Relaxed surfaces of Nb4N3 (I4/mmm)

Miller indices refer to the conventional cell with roughly a = 4.4 Å, c = 8.7 Å. A slab's termination, or an adsorbate's site, needn't be the most stable one. Unless it was free, the lattice is the bulk crystal's, which may come from another functional.

A (100) slab (15 N and 20 Nb atoms), relaxed in r2SCAN:
35
Lattice="4.3971 0 0 0 8.6096 0 0 0 23.5742" pbc="T T F"
N 0 0 7.219
N 2.199 2.196 7.235
N 2.199 6.414 7.235
Nb 2.199 0 7.437
Nb 2.199 4.305 7.543
Nb 0 2.092 7.555
Nb 0 6.517 7.555
Nb 2.199 2.056 9.536
Nb 2.199 6.554 9.536
Nb 0 0 9.561
N 0 2.162 9.623
Nb 0 4.305 9.606
N 2.199 4.305 9.588
N 0 6.447 9.623
N 0 0 11.787
Nb 2.199 0 11.787
Nb 0 2.232 11.787
N 2.199 2.154 11.787
Nb 2.199 4.305 11.787
Nb 0 6.378 11.787
N 2.199 6.456 11.787
Nb 0 0 14.013
Nb 2.199 2.056 14.038
N 0 2.162 13.951
Nb 0 4.305 13.968
N 2.199 4.305 13.987
N 0 6.447 13.951
Nb 2.199 6.554 14.038
Nb 0 2.092 16.019
Nb 2.199 4.305 16.031
Nb 0 6.517 16.019
Nb 2.199 0 16.137
N 2.199 2.196 16.34
N 2.199 6.414 16.34
N 0 0 16.355

A (001) slab (12 N and 16 Nb atoms), relaxed in r2SCAN with the first 14 atoms held:
28
Lattice="4.3971 0 0 0 4.3971 0 0 0 29.9298" pbc="T T F"
Nb 2.199 2.199 11.695
N 2.199 0 11.778
N 0 2.199 11.778
Nb 0 0 11.861
Nb 2.199 0 13.93
Nb 0 2.199 13.93
N 2.199 2.199 13.93
Nb 0 0 16
N 2.199 0 16.083
N 0 2.199 16.083
Nb 2.199 2.199 16.166
N 0 0 18.235
Nb 2.199 0 18.235
Nb 0 2.199 18.235
N 2.199 0 7.302
N 0 2.199 7.302
Nb 0 0 7.598
Nb 2.199 2.199 7.615
Nb 2.199 0 9.589
Nb 0 2.199 9.589
N 0 0 9.696
N 2.199 0 20.38
N 0 2.199 20.38
Nb 2.199 2.199 20.431
Nb 0 0 20.512
Nb 2.199 0 22.426
Nb 0 2.199 22.426
N 2.199 2.199 22.709
